Relaxed surfaces of ZrIn2 (I41/amd)

Miller indices refer to the conventional cell with roughly a = 4.4 Å, c = 27.4 Å. A slab's termination, or an adsorbate's site, needn't be the most stable one. Unless it was free, the lattice is the bulk crystal's, which may come from another functional.

A (116) slab (32 In and 16 Zr atoms), relaxed in RPBE:
48
Lattice="6.3242 0 0 0 16.8401 0 0 0 23.0284" pbc="T T F"
In 1.516 4.6 7.311
In 3.066 7.488 7.306
In 6.237 7.516 7.269
In 0.065 13.02 7.311
In 1.668 15.936 7.269
In 4.839 15.908 7.306
In 3.29 1.994 7.444
In 4.616 10.414 7.444
Zr 0.108 1.798 7.753
Zr 4.753 4.78 7.84
Zr 1.473 10.218 7.753
Zr 3.152 13.2 7.84
In 3.134 5.772 10.147
In 4.771 14.192 10.147
Zr 3.21 0.066 10.195
In 4.728 2.821 10.17
In 0.032 5.801 10.173
Zr 4.695 8.486 10.195
In 3.177 11.242 10.17
In 1.549 14.221 10.173
In 0.033 0.182 10.257
Zr 1.604 3.044 10.281
In 1.548 8.602 10.257
Zr 6.301 11.464 10.281
Zr 1.604 6.671 12.747
Zr 6.301 15.092 12.747
In 1.548 1.113 12.771
Zr 4.695 1.229 12.834
In 0.033 9.533 12.771
Zr 3.21 9.649 12.834
In 0.032 3.914 12.855
In 3.134 3.943 12.881
In 4.728 6.894 12.858
In 1.549 12.334 12.855
In 4.771 12.363 12.881
In 3.177 15.314 12.858
Zr 4.753 4.935 15.188
Zr 3.152 13.355 15.188
Zr 0.108 7.917 15.275
Zr 1.473 16.337 15.275
In 3.29 7.721 15.584
In 4.616 16.141 15.584
In 3.066 2.227 15.722
In 1.516 5.115 15.717
In 4.839 10.647 15.722
In 0.065 13.535 15.717
In 6.237 2.199 15.759
In 1.668 10.619 15.759

A (116) slab with H added as an adsorbate (1 H, 32 In and 16 Zr atoms), relaxed in RPBE with the first 24 atoms held:
49
Lattice="6.3242 0 0 0 16.8401 0 0 0 23.0284" pbc="T T F"
In 6.237 7.516 6.019
In 1.668 15.936 6.019
In 1.516 4.6 6.061
In 3.066 7.488 6.056
In 0.065 13.02 6.061
In 4.839 15.908 6.056
In 3.29 1.994 6.194
In 4.616 10.414 6.194
Zr 0.108 1.798 6.503
Zr 1.473 10.218 6.503
Zr 4.753 4.78 6.59
Zr 3.152 13.2 6.59
Zr 3.21 0.066 8.945
In 4.728 2.821 8.92
In 0.032 5.801 8.923
In 3.134 5.772 8.897
Zr 4.695 8.486 8.945
In 3.177 11.242 8.92
In 1.549 14.221 8.923
In 4.771 14.192 8.897
In 0.033 0.182 9.007
Zr 1.604 3.044 9.031
In 1.548 8.602 9.007
Zr 6.301 11.464 9.031
In 1.569 1.115 11.521
Zr 1.578 6.657 11.504
In 0.015 9.524 11.531
Zr 6.302 15.097 11.498
Zr 4.715 1.23 11.593
In 0.041 3.901 11.586
In 3.165 3.95 11.622
In 4.707 6.887 11.617
Zr 3.205 9.65 11.576
In 1.547 12.329 11.602
In 4.774 12.363 11.63
In 3.183 15.307 11.612
Zr 3.153 13.331 13.938
Zr 4.859 4.943 13.966
Zr 1.494 16.337 14.026
Zr 0.026 7.907 14.076
In 3.154 7.788 14.301
In 4.639 16.118 14.338
In 1.668 5.031 14.407
In 3.144 2.161 14.453
In 6.307 2.192 14.53
In 1.623 10.646 14.511
In 4.806 10.653 14.479
In 0.067 13.537 14.468
H 5.536 6.412 15.118

A (116) slab with H added as an adsorbate (1 H, 32 In and 16 Zr atoms), relaxed in RPBE with the first 24 atoms held:
49
Lattice="6.3242 0 0 0 16.8401 0 0 0 23.0284" pbc="T T F"
In 6.237 7.516 6.019
In 1.668 15.936 6.019
In 1.516 4.6 6.061
In 3.066 7.488 6.056
In 0.065 13.02 6.061
In 4.839 15.908 6.056
In 3.29 1.994 6.194
In 4.616 10.414 6.194
Zr 0.108 1.798 6.503
Zr 1.473 10.218 6.503
Zr 4.753 4.78 6.59
Zr 3.152 13.2 6.59
Zr 3.21 0.066 8.945
In 4.728 2.821 8.92
In 0.032 5.801 8.923
In 3.134 5.772 8.897
Zr 4.695 8.486 8.945
In 3.177 11.242 8.92
In 1.549 14.221 8.923
In 4.771 14.192 8.897
In 0.033 0.182 9.007
Zr 1.604 3.044 9.031
In 1.548 8.602 9.007
Zr 6.301 11.464 9.031
In 1.552 1.115 11.522
Zr 1.644 6.675 11.523
In 6.318 9.525 11.529
Zr 6.287 15.099 11.494
Zr 4.696 1.22 11.578
In 0.048 3.913 11.598
In 3.146 3.93 11.622
In 4.775 6.869 11.58
Zr 3.167 9.631 11.641
In 1.544 12.352 11.575
In 4.761 12.352 11.644
In 3.173 15.316 11.603
Zr 4.768 4.922 13.922
Zr 3.129 13.376 13.928
Zr 1.472 16.337 14.024
Zr 0.14 7.958 14.098
In 3.325 7.654 14.299
In 4.613 16.146 14.348
In 1.595 10.712 14.412
In 3.077 2.203 14.453
In 6.246 2.179 14.489
In 1.525 5.065 14.474
In 4.785 10.663 14.508
In 0.041 13.559 14.468
H 1.615 7.825 15.43

A (116) slab with N added as an adsorbate (32 In, 1 N and 16 Zr atoms), relaxed in RPBE with the first 24 atoms held:
49
Lattice="6.3242 0 0 0 16.8401 0 0 0 23.0284" pbc="T T F"
In 6.237 7.516 6.019
In 1.668 15.936 6.019
In 1.516 4.6 6.061
In 3.066 7.488 6.056
In 0.065 13.02 6.061
In 4.839 15.908 6.056
In 3.29 1.994 6.194
In 4.616 10.414 6.194
Zr 0.108 1.798 6.503
Zr 1.473 10.218 6.503
Zr 4.753 4.78 6.59
Zr 3.152 13.2 6.59
Zr 3.21 0.066 8.945
In 4.728 2.821 8.92
In 0.032 5.801 8.923
In 3.134 5.772 8.897
Zr 4.695 8.486 8.945
In 3.177 11.242 8.92
In 1.549 14.221 8.923
In 4.771 14.192 8.897
In 0.033 0.182 9.007
Zr 1.604 3.044 9.031
In 1.548 8.602 9.007
Zr 6.301 11.464 9.031
In 1.55 1.116 11.535
Zr 1.621 6.685 11.46
In 0.029 9.502 11.539
Zr 6.304 15.082 11.488
Zr 4.691 1.228 11.587
In 3.177 3.955 11.617
In 4.741 6.867 11.644
Zr 3.211 9.652 11.555
In 1.542 12.311 11.613
In 4.775 12.349 11.633
In 3.18 15.302 11.608
In 0.06 3.919 11.664
Zr 3.147 13.325 13.936
Zr 1.48 16.301 14.029
Zr 4.847 4.943 14.147
Zr 0.038 7.846 14.192
In 3.177 7.842 14.186
In 4.632 16.076 14.326
In 6.231 2.075 14.484
In 1.771 5.059 14.526
In 4.823 10.681 14.512
In 0.067 13.525 14.469
In 3.088 2.068 14.563
In 1.644 10.655 14.578
N 6.148 6.073 15.132

A (116) slab with N added as an adsorbate (32 In, 1 N and 16 Zr atoms), relaxed in RPBE with the first 24 atoms held:
49
Lattice="6.3242 0 0 0 16.8401 0 0 0 23.0284" pbc="T T F"
In 6.237 7.516 6.019
In 1.668 15.936 6.019
In 1.516 4.6 6.061
In 3.066 7.488 6.056
In 0.065 13.02 6.061
In 4.839 15.908 6.056
In 3.29 1.994 6.194
In 4.616 10.414 6.194
Zr 0.108 1.798 6.503
Zr 1.473 10.218 6.503
Zr 4.753 4.78 6.59
Zr 3.152 13.2 6.59
Zr 3.21 0.066 8.945
In 4.728 2.821 8.92
In 0.032 5.801 8.923
In 3.134 5.772 8.897
Zr 4.695 8.486 8.945
In 3.177 11.242 8.92
In 1.549 14.221 8.923
In 4.771 14.192 8.897
In 0.033 0.182 9.007
Zr 1.604 3.044 9.031
In 1.548 8.602 9.007
Zr 6.301 11.464 9.031
In 1.546 1.127 11.525
Zr 1.606 6.656 11.493
In 0.053 9.514 11.533
Zr 6.29 15.104 11.495
Zr 4.69 1.243 11.592
In 0.002 3.911 11.601
In 3.124 3.93 11.623
In 4.717 6.87 11.586
Zr 3.254 9.646 11.602
In 1.537 12.314 11.623
In 4.762 12.386 11.623
In 3.162 15.321 11.61
Zr 3.119 13.374 13.938
Zr 1.45 16.355 14.027
Zr 4.711 4.984 14.062
Zr 6.183 7.977 14.187
In 2.941 7.866 14.316
In 4.594 16.14 14.339
In 1.526 4.969 14.359
In 3.048 2.146 14.539
In 6.192 2.152 14.55
In 4.759 10.771 14.451
In 0.022 13.595 14.466
In 1.575 10.754 14.691
N 4.879 6.736 15.026
